Relaxed structures: AlAs/GaP on GaAs0.375P0.625(110)

Each layer is strained to the substrate's lattice, and an alloy is one quasirandom cell.

Bulk AlAs, strained in its (110) plane (AlAs), relaxed in r2SCAN+rVV10:
{"group": "Imm2", "cell": {"a": 3.9, "b": 4.078, "c": 5.516}, "sites": [["Al", "2a", 0, 0, 0.0037], ["As", "2b", 0, 0.5, 0.2463]]}

Bulk GaP, strained in its (110) plane (GaP), relaxed in r2SCAN+rVV10:
{"group": "Imm2", "cell": {"a": 3.815, "b": 3.9, "c": 5.516}, "sites": [["Ga", "2a", 0, 0, 0.2514], ["P", "2b", 0, 0.5, 0.4986]]}

A superlattice of the two layers (8 Al, 8 As, 8 Ga and 8 P atoms), relaxed in r2SCAN:
32
Lattice="3.9004 0 0 0 5.516 0 0 0 31.571" pbc="T T T"
Al 0 0.046 1.003
As 1.95 4.132 1.027
As 0 1.369 3.056
Al 1.95 2.793 3.065
Al 0 0.031 5.096
As 1.95 4.128 5.103
As 0 1.369 7.135
Al 1.95 2.788 7.139
Al 0 0.03 9.172
As 1.95 4.127 9.177
As 0 1.37 11.208
Al 1.95 2.789 11.215
Al 0 0.035 13.246
As 1.95 4.127 13.255
As 0 1.373 15.284
Al 1.95 2.803 15.308
P 1.95 4.134 17.257
Ga 0 5.481 17.28
P 0 1.374 19.171
Ga 1.95 2.733 19.162
P 1.95 4.131 21.071
Ga 0 5.496 21.078
P 0 1.375 22.987
Ga 1.95 2.741 22.983
P 1.95 4.134 24.893
Ga 0 5.5 24.897
P 0 1.375 26.81
Ga 1.95 2.74 26.803
P 1.95 4.134 28.71
Ga 0 5.494 28.72
P 0 1.378 30.625
Ga 1.95 2.725 30.601
